Relaxed structures from a DFT study of interstitial Cu at the Ga core of the 30° Shockley partial in GaAs (F-43m)

They can include metastable forms and reference structures, such as a clean host or a free molecule. Learned potentials proposed many of the starting structures, and made any amorphous part.

The defect in the dipole's cell (As288CuGa288, charge +1), relaxed in r2SCAN:
577
Lattice="21.4436 -19.6645 0.9696 20.3312 19.6645 -0.8532 0 0 16.0337" pbc="T T T"
As 12.493 9.405 -0.356
Ga 28.72 10.224 -0.293
As 17.194 6.132 -0.182
Ga 26.451 6.944 -0.202
As 19.486 9.395 -0.165
As 26.423 9.393 -0.211
Ga 14.827 10.216 -0.236
Ga 21.802 10.209 -0.159
As 14.852 12.678 -0.213
Ga 24.113 13.48 -0.155
As 21.909 2.851 -0.065
Ga 17.259 3.681 -0.115
Ga 24.209 3.672 -0.088
As 24.148 6.124 -0.149
Ga 19.513 6.942 -0.149
As 21.804 12.663 -0.127
Ga 17.185 13.486 -0.137
As 17.25 15.942 -0.055
As 24.137 15.934 -0.082
Ga 19.581 16.781 -0.028
As 12.97 -0.456 0.143
Ga 15.215 0.414 0.056
Ga 22.028 0.4 0.053
Ga 12.988 -2.917 0.286
Ga 26.847 -2.864 0.256
As 29.288 -6.944 0.41
As 31.631 -3.593 0.415
Cu 32.692 0.981 0.442
Ga 10.729 -6.303 0.465
Ga 31.616 -6.079 0.503
As 10.757 -3.895 0.473
As 8.391 -7.007 0.59
Ga 6.099 -2.897 0.715
Ga 34.005 -2.872 0.841
As 6.141 -0.424 0.852
Ga 3.904 0.445 0.956
As 41.217 -0.42 1.089
Ga 38.926 0.414 1.138
As 4.22 2.886 1.197
As 34.296 -0.462 1.323
Ga 6.582 3.687 1.264
As 6.635 6.144 1.368
Ga 34.497 3.75 1.474
As 34.528 6.192 1.518
As 32.18 3.025 1.627
Ga 8.98 6.926 1.559
Ga 11.326 10.248 1.622
As 11.426 2.809 1.683
As 13.688 6.129 1.723
Ga 29.892 7.018 1.677
As 29.886 9.451 1.698
As 9.582 -0.621 1.761
Ga 13.742 3.673 1.799
Ga 27.67 3.683 1.848
As 27.614 6.139 1.794
Ga 16.015 6.944 1.805
As 15.999 9.4 1.781
As 22.958 9.391 1.841
Ga 18.324 10.212 1.836
Ga 25.266 10.206 1.803
As 25.26 12.656 1.831
As 18.432 2.857 1.914
As 25.375 2.857 1.921
Ga 20.742 3.672 1.926
As 20.677 6.124 1.864
Ga 22.987 6.939 1.854
As 18.34 12.668 1.868
Ga 20.659 13.488 1.887
As 30.036 -0.417 2.004
Ga 25.491 0.405 2.043
As 20.711 15.944 1.966
Ga 23.027 16.777 1.95
As 16.28 -0.414 2.116
As 23.202 -0.423 2.068
Ga 11.765 0.396 2.075
Ga 18.579 0.409 2.075
As 18.719 -16.788 2.189
Ga 21.035 -15.957 2.163
As 21.102 -13.503 2.243
As 21.038 -3.687 2.196
Ga 16.41 -2.866 2.218
Ga 23.348 -2.874 2.202
Ga 16.5 -12.665 2.298
Ga 23.424 -12.685 2.257
As 16.501 -10.217 2.328
As 23.446 -10.23 2.288
Ga 18.81 -9.404 2.287
Ga 25.771 -9.419 2.334
As 18.787 -6.952 2.273
As 25.762 -6.962 2.312
Ga 14.156 -6.154 2.349
Ga 21.098 -6.139 2.26
As 14.117 -3.702 2.306
As 28.045 -3.688 2.299
Ga 30.364 -2.833 2.348
Ga 28.087 -6.144 2.386
Ga 9.555 -3.009 2.404
As 30.447 -10.262 2.488
Ga 11.874 -9.433 2.462
As 11.861 -6.993 2.492
As 32.791 -6.938 2.542
Ga 7.231 -6.198 2.609
As 7.249 -3.754 2.664
Ga 7.492 0.416 2.741
Ga 32.131 0.617 2.677
Ga 35.138 -6.166 2.759
As 35.196 -3.709 2.84
Ga 37.552 -2.894 2.93
As 2.839 -0.423 2.965
Ga 0.559 0.423 3.018
As 37.812 -0.44 3.146
Ga 35.545 0.385 3.286
As 7.795 2.828 3.257
As 35.612 2.867 3.444
Ga 33.379 6.986 3.544
Ga 10.169 3.585 3.609
As 10.162 6.07 3.596
Ga 31.059 3.814 3.696
As 31.053 6.238 3.662
Ga 12.491 6.927 3.701
As 12.494 9.401 3.652
Ga 28.728 10.238 3.716
As 14.925 2.854 3.847
As 17.187 6.125 3.826
Ga 26.455 6.952 3.801
As 19.487 9.395 3.843
As 26.428 9.403 3.797
Ga 14.828 10.207 3.776
Ga 21.803 10.213 3.848
As 14.854 12.668 3.802
As 21.914 2.854 3.942
As 28.82 2.851 3.851
Ga 17.25 3.672 3.897
Ga 24.214 3.676 3.917
As 24.152 6.128 3.859
Ga 19.507 6.94 3.859
As 21.814 12.669 3.88
Ga 17.184 13.481 3.877
Ga 24.127 13.491 3.852
As 24.18 15.949 3.924
Ga 28.893 0.375 4.016
As 17.243 15.938 3.963
Ga 19.571 16.773 3.986
As 19.764 -0.418 4.075
As 26.615 -0.43 4.086
Ga 15.057 0.41 4.088
Ga 22.056 0.405 4.063
As 22.184 -16.78 4.159
Ga 17.582 -15.958 4.215
Ga 24.513 -15.95 4.176
As 17.576 -3.69 4.219
As 24.525 -3.696 4.23
Ga 19.877 -2.869 4.191
As 12.732 -0.435 4.197
As 17.639 -13.501 4.287
As 24.583 -13.496 4.264
Ga 19.951 -12.681 4.256
Ga 26.916 -12.686 4.331
As 19.964 -10.225 4.288
Ga 15.348 -9.412 4.344
Ga 22.281 -9.411 4.289
As 15.326 -6.964 4.337
As 22.263 -6.957 4.273
Ga 17.63 -6.141 4.279
Ga 24.582 -6.149 4.3
Ga 12.94 -2.883 4.298
Ga 26.84 -2.875 4.266
As 13.047 -10.243 4.429
As 26.949 -10.224 4.353
As 29.296 -6.937 4.416
As 31.657 -3.588 4.419
Ga 29.283 -9.412 4.464
Ga 10.669 -6.136 4.483
Ga 31.628 -6.078 4.51
As 10.636 -3.659 4.496
As 8.38 -6.983 4.601
Ga 6.168 -2.899 4.716
Ga 34.04 -2.863 4.846
As 6.415 -0.436 4.812
Ga 4.09 0.419 4.932
As 41.185 -0.428 5.117
Ga 32.255 0.661 5.105
Ga 38.912 0.419 5.181
As 4.247 2.875 5.196
As 34.396 -0.439 5.293
Ga 6.596 3.677 5.257
As 6.645 6.138 5.365
Ga 34.53 3.773 5.474
As 34.539 6.207 5.534
Ga 8.985 6.926 5.56
Ga 11.328 10.246 5.629
As 11.384 2.785 5.714
As 32.235 3.022 5.665
As 13.676 6.112 5.737
Ga 29.898 7.006 5.687
As 29.888 9.443 5.702
Ga 13.722 3.649 5.817
Ga 27.659 3.69 5.837
As 27.613 6.143 5.8
Ga 16.008 6.932 5.816
As 15.997 9.39 5.792
As 22.955 9.391 5.848
Ga 18.323 10.206 5.845
Ga 25.262 10.203 5.809
As 25.254 12.652 5.844
As 18.433 2.857 5.919
As 25.37 2.857 5.932
Ga 20.741 3.674 5.93
As 20.676 6.125 5.87
Ga 22.984 6.94 5.859
As 18.343 12.663 5.877
Ga 20.663 13.486 5.893
Ga 23.034 16.783 5.947
As 30.206 -0.365 6.015
Ga 18.588 0.409 6.048
As 20.718 15.943 5.97
As 16.299 -0.421 6.063
As 23.199 -0.421 6.096
Ga 25.489 0.407 6.077
As 18.727 -16.783 6.202
Ga 21.042 -15.95 6.175
As 21.041 -3.685 6.211
Ga 16.409 -2.872 6.211
Ga 23.351 -2.872 6.215
As 21.104 -13.496 6.253
Ga 16.512 -12.657 6.308
Ga 23.424 -12.674 6.267
As 16.505 -10.211 6.342
As 23.45 -10.219 6.297
Ga 18.815 -9.4 6.298
Ga 25.776 -9.409 6.345
As 18.788 -6.949 6.287
As 25.773 -6.949 6.32
Ga 14.16 -6.16 6.342
Ga 21.1 -6.137 6.272
As 14.118 -3.708 6.283
As 28.07 -3.666 6.302
Ga 30.395 -2.807 6.343
Ga 11.627 0.385 6.271
Ga 11.874 -9.44 6.431
As 11.863 -7 6.43
Ga 28.102 -6.13 6.392
As 30.449 -10.262 6.494
As 32.792 -6.941 6.552
Ga 7.223 -6.205 6.629
Ga 9.523 -3.006 6.622
As 7.223 -3.767 6.71
Ga 35.137 -6.17 6.769
As 35.194 -3.709 6.856
Ga 37.547 -2.89 6.948
As 2.876 -0.415 6.912
Ga 7.353 0.437 6.942
Ga 0.589 0.424 6.99
As 37.777 -0.431 7.182
As 9.518 -0.613 7.252
Ga 35.517 0.448 7.278
As 7.758 2.855 7.285
As 35.631 2.903 7.455
Ga 10.148 3.603 7.631
As 10.153 6.082 7.607
Ga 33.376 7.014 7.554
Ga 31.06 3.791 7.667
As 31.063 6.225 7.676
Ga 12.487 6.93 7.711
As 12.493 9.404 7.661
Ga 28.717 10.231 7.717
As 17.193 6.131 7.836
Ga 26.445 6.948 7.808
As 26.42 9.396 7.803
Ga 14.829 10.209 7.784
As 14.856 12.671 7.811
As 14.946 2.852 7.854
As 21.902 2.852 7.949
As 28.812 2.898 7.859
Ga 17.258 3.681 7.902
Ga 24.2 3.677 7.922
As 24.143 6.127 7.865
Ga 19.512 6.942 7.867
As 19.487 9.394 7.853
Ga 21.801 10.209 7.858
As 21.805 12.662 7.891
Ga 17.188 13.484 7.884
Ga 24.113 13.48 7.862
As 24.138 15.933 7.936
Ga 28.995 0.456 7.982
As 17.253 15.942 7.971
Ga 19.586 16.778 7.994
As 19.719 -0.415 8.087
As 26.706 -0.41 8.078
Ga 15.213 0.414 8.073
Ga 22.018 0.401 8.073
As 22.195 -16.78 8.164
Ga 24.524 -15.953 8.177
Ga 17.608 -15.947 8.231
As 17.56 -3.683 8.229
As 24.545 -3.682 8.237
Ga 19.864 -2.866 8.199
As 12.969 -0.456 8.159
As 17.646 -13.493 8.299
As 24.587 -13.498 8.265
Ga 19.958 -12.675 8.268
Ga 26.922 -12.696 8.334
As 19.971 -10.22 8.297
Ga 22.288 -9.405 8.299
As 15.312 -6.954 8.348
As 22.274 -6.95 8.281
Ga 17.619 -6.136 8.289
Ga 24.594 -6.138 8.308
Ga 12.987 -2.917 8.303
Ga 26.866 -2.862 8.271
As 13.028 -10.207 8.439
As 26.95 -10.231 8.36
Ga 15.34 -9.403 8.354
As 29.292 -6.942 8.425
As 31.639 -3.606 8.426
Ga 29.282 -9.418 8.472
Ga 10.728 -6.303 8.481
Ga 31.623 -6.094 8.521
As 10.757 -3.895 8.489
As 8.389 -7.002 8.604
Ga 6.1 -2.896 8.732
Ga 34.003 -2.886 8.849
As 6.145 -0.424 8.871
Ga 3.909 0.446 8.977
As 41.23 -0.423 9.116
As 34.277 -0.426 9.216
Ga 38.946 0.418 9.184
As 4.221 2.888 9.216
Ga 6.583 3.687 9.281
As 6.636 6.144 9.386
Ga 34.549 3.778 9.49
As 34.532 6.211 9.537
Ga 8.981 6.926 9.576
Ga 11.326 10.244 9.64
Ga 32.213 0.672 9.669
As 11.426 2.809 9.7
As 32.227 3.05 9.673
As 13.687 6.129 9.741
Ga 29.888 7.029 9.683
As 29.884 9.459 9.703
As 9.583 -0.621 9.778
Ga 13.742 3.674 9.816
As 27.608 6.154 9.806
Ga 16.015 6.943 9.824
As 16 9.398 9.801
Ga 25.265 10.206 9.818
As 25.261 12.656 9.848
As 18.429 2.857 9.931
As 25.36 2.86 9.93
Ga 20.739 3.673 9.943
Ga 27.64 3.704 9.86
As 20.675 6.125 9.881
Ga 22.985 6.941 9.871
As 22.957 9.392 9.858
Ga 18.325 10.21 9.854
As 18.341 12.666 9.888
Ga 20.661 13.486 9.906
As 20.713 15.941 9.987
Ga 23.029 16.775 9.969
As 16.277 -0.415 10.133
As 23.209 -0.42 10.076
As 30.128 -0.408 10.06
Ga 11.766 0.396 10.092
Ga 18.574 0.409 10.092
Ga 25.501 0.409 10.051
As 18.737 -16.783 10.217
Ga 21.052 -15.952 10.186
As 21.042 -3.684 10.211
Ga 16.409 -2.866 10.235
Ga 23.353 -2.87 10.218
As 21.109 -13.497 10.263
Ga 16.51 -12.657 10.319
Ga 23.43 -12.68 10.275
As 16.504 -10.211 10.345
As 23.452 -10.223 10.306
Ga 18.814 -9.4 10.304
As 25.772 -6.951 10.329
As 18.789 -6.949 10.289
Ga 21.101 -6.136 10.276
As 14.116 -3.702 10.322
As 28.067 -3.669 10.318
Ga 25.777 -9.411 10.352
Ga 14.156 -6.154 10.366
Ga 28.1 -6.134 10.405
Ga 9.556 -3.008 10.421
Ga 30.407 -2.861 10.381
As 30.447 -10.262 10.505
Ga 11.874 -9.432 10.478
As 11.861 -6.992 10.508
As 32.79 -6.943 10.564
Ga 7.231 -6.196 10.624
As 7.25 -3.753 10.681
Ga 35.133 -6.16 10.772
Ga 7.496 0.416 10.76
As 35.183 -3.697 10.859
Ga 37.538 -2.884 10.945
As 2.844 -0.425 10.985
Ga 0.566 0.423 11.043
As 37.742 -0.422 11.147
Ga 35.465 0.441 11.267
As 7.796 2.828 11.274
As 35.614 2.902 11.475
Ga 10.17 3.585 11.626
As 10.163 6.07 11.613
Ga 33.375 6.991 11.57
Ga 31.025 3.845 11.678
As 31.043 6.263 11.666
Ga 12.491 6.927 11.719
As 12.493 9.402 11.671
Ga 28.727 10.242 11.728
As 17.188 6.125 11.845
Ga 26.451 6.957 11.82
As 26.427 9.406 11.813
Ga 14.825 10.214 11.792
As 14.848 12.677 11.817
As 14.926 2.854 11.864
As 28.795 2.896 11.856
Ga 17.251 3.672 11.915
Ga 24.208 3.678 11.934
As 24.15 6.13 11.874
Ga 19.508 6.94 11.878
As 19.488 9.394 11.861
Ga 21.804 10.212 11.867
As 21.816 12.668 11.898
Ga 17.179 13.487 11.89
Ga 24.129 13.489 11.87
As 24.181 15.948 11.942
Ga 28.922 0.448 12.028
As 21.911 2.854 11.957
As 17.234 15.944 11.975
Ga 19.564 16.775 12
As 19.765 -0.418 12.088
As 26.647 -0.414 12.077
Ga 15.057 0.411 12.107
Ga 22.057 0.404 12.072
As 22.189 -16.781 12.183
Ga 17.593 -15.951 12.239
Ga 24.516 -15.95 12.197
As 17.577 -3.689 12.235
As 24.533 -3.687 12.244
Ga 19.878 -2.869 12.206
As 12.733 -0.434 12.215
As 17.64 -13.495 12.309
As 24.584 -13.496 12.283
Ga 19.953 -12.677 12.275
Ga 26.916 -12.687 12.349
As 19.966 -10.221 12.305
Ga 22.283 -9.407 12.306
As 22.267 -6.952 12.289
Ga 17.63 -6.14 12.295
Ga 24.587 -6.143 12.317
Ga 12.94 -2.882 12.315
Ga 26.85 -2.863 12.283
As 13.047 -10.239 12.446
As 26.947 -10.226 12.371
Ga 15.348 -9.409 12.362
As 15.326 -6.962 12.354
As 29.292 -6.941 12.437
Ga 29.281 -9.415 12.482
Ga 10.67 -6.136 12.499
Ga 31.623 -6.088 12.534
As 10.637 -3.658 12.513
As 31.654 -3.605 12.454
As 8.38 -6.98 12.615
Ga 6.17 -2.9 12.735
As 6.418 -0.437 12.831
Ga 34.021 -2.823 12.856
Ga 4.093 0.418 12.951
As 41.157 -0.425 13.122
As 34.219 -0.384 13.189
Ga 38.874 0.416 13.187
As 4.249 2.874 13.215
Ga 6.597 3.677 13.275
As 6.646 6.138 13.382
Ga 34.475 3.764 13.509
As 32.17 3.035 13.604
As 34.527 6.201 13.557
Ga 8.986 6.927 13.577
Ga 11.327 10.249 13.648
As 11.385 2.786 13.731
Ga 29.892 7.023 13.702
As 29.885 9.455 13.714
Ga 13.723 3.65 13.835
As 13.676 6.113 13.754
As 27.611 6.149 13.816
Ga 16.007 6.935 13.832
As 15.996 9.394 13.807
Ga 25.264 10.202 13.829
As 18.436 2.857 13.937
As 25.365 2.857 13.944
Ga 20.744 3.672 13.95
Ga 27.651 3.697 13.876
As 20.678 6.124 13.888
Ga 22.988 6.938 13.879
As 22.957 9.389 13.867
Ga 18.322 10.209 13.86
As 18.34 12.666 13.89
As 25.255 12.65 13.863
Ga 20.66 13.488 13.909
As 30.103 -0.391 14.001
As 20.715 15.945 13.983
Ga 23.032 16.783 13.962
As 16.302 -0.42 14.08
As 23.2 -0.422 14.099
Ga 18.592 0.408 14.064
Ga 25.492 0.405 14.076
As 18.718 -16.788 14.225
Ga 21.034 -15.953 14.195
As 21.04 -3.686 14.226
Ga 16.41 -2.872 14.227
Ga 23.35 -2.872 14.229
Ga 32.261 0.691 14.24
As 21.1 -13.499 14.271
Ga 16.5 -12.66 14.33
Ga 23.42 -12.677 14.285
As 23.446 -10.223 14.314
Ga 18.811 -9.402 14.316
As 18.787 -6.95 14.304
As 25.766 -6.956 14.337
Ga 21.099 -6.138 14.288
As 14.119 -3.707 14.3
As 28.053 -3.677 14.323
Ga 11.627 0.385 14.289
As 16.502 -10.213 14.359
Ga 11.875 -9.438 14.45
Ga 25.772 -9.413 14.363
As 11.864 -6.998 14.448
Ga 14.161 -6.158 14.359
Ga 28.091 -6.137 14.413
Ga 30.371 -2.817 14.366
As 30.449 -10.262 14.511
As 32.79 -6.939 14.574
Ga 7.225 -6.209 14.648
Ga 9.523 -3.006 14.639
As 7.225 -3.77 14.729
Ga 35.129 -6.147 14.78
As 35.182 -3.686 14.863
As 2.866 -0.414 14.923
Ga 37.539 -2.875 14.96
Ga 0.574 0.422 14.996
Ga 7.353 0.436 14.959
As 37.726 -0.42 15.177
As 9.518 -0.614 15.27
Ga 35.397 0.372 15.268
As 7.759 2.855 15.302
As 35.579 2.854 15.472
Ga 10.148 3.604 15.648
Ga 31.062 3.82 15.65
As 10.154 6.082 15.624
Ga 33.366 7.015 15.576
As 31.048 6.251 15.69
Ga 12.487 6.931 15.728
As 14.947 2.852 15.871
As 28.819 2.885 15.868
Ga 28.945 0.429 15.98
As 19.726 -0.415 16.103
As 26.661 -0.414 16.095
As 22.19 -16.784 16.18
Ga 17.555 -15.97 16.242
Ga 24.52 -15.955 16.193
As 17.561 -3.683 16.246
Ga 19.866 -2.866 16.215
As 17.631 -13.51 16.315
As 24.585 -13.5 16.282
Ga 19.944 -12.686 16.284
As 19.964 -10.229 16.314
Ga 22.28 -9.412 16.316
As 22.266 -6.957 16.298
Ga 17.62 -6.135 16.305
Ga 24.585 -6.145 16.325
As 24.532 -3.69 16.254
Ga 26.92 -12.698 16.35
As 26.948 -10.234 16.376
Ga 15.339 -9.402 16.372
As 15.313 -6.953 16.365
As 13.029 -10.205 16.458
Ga 29.281 -9.418 16.489
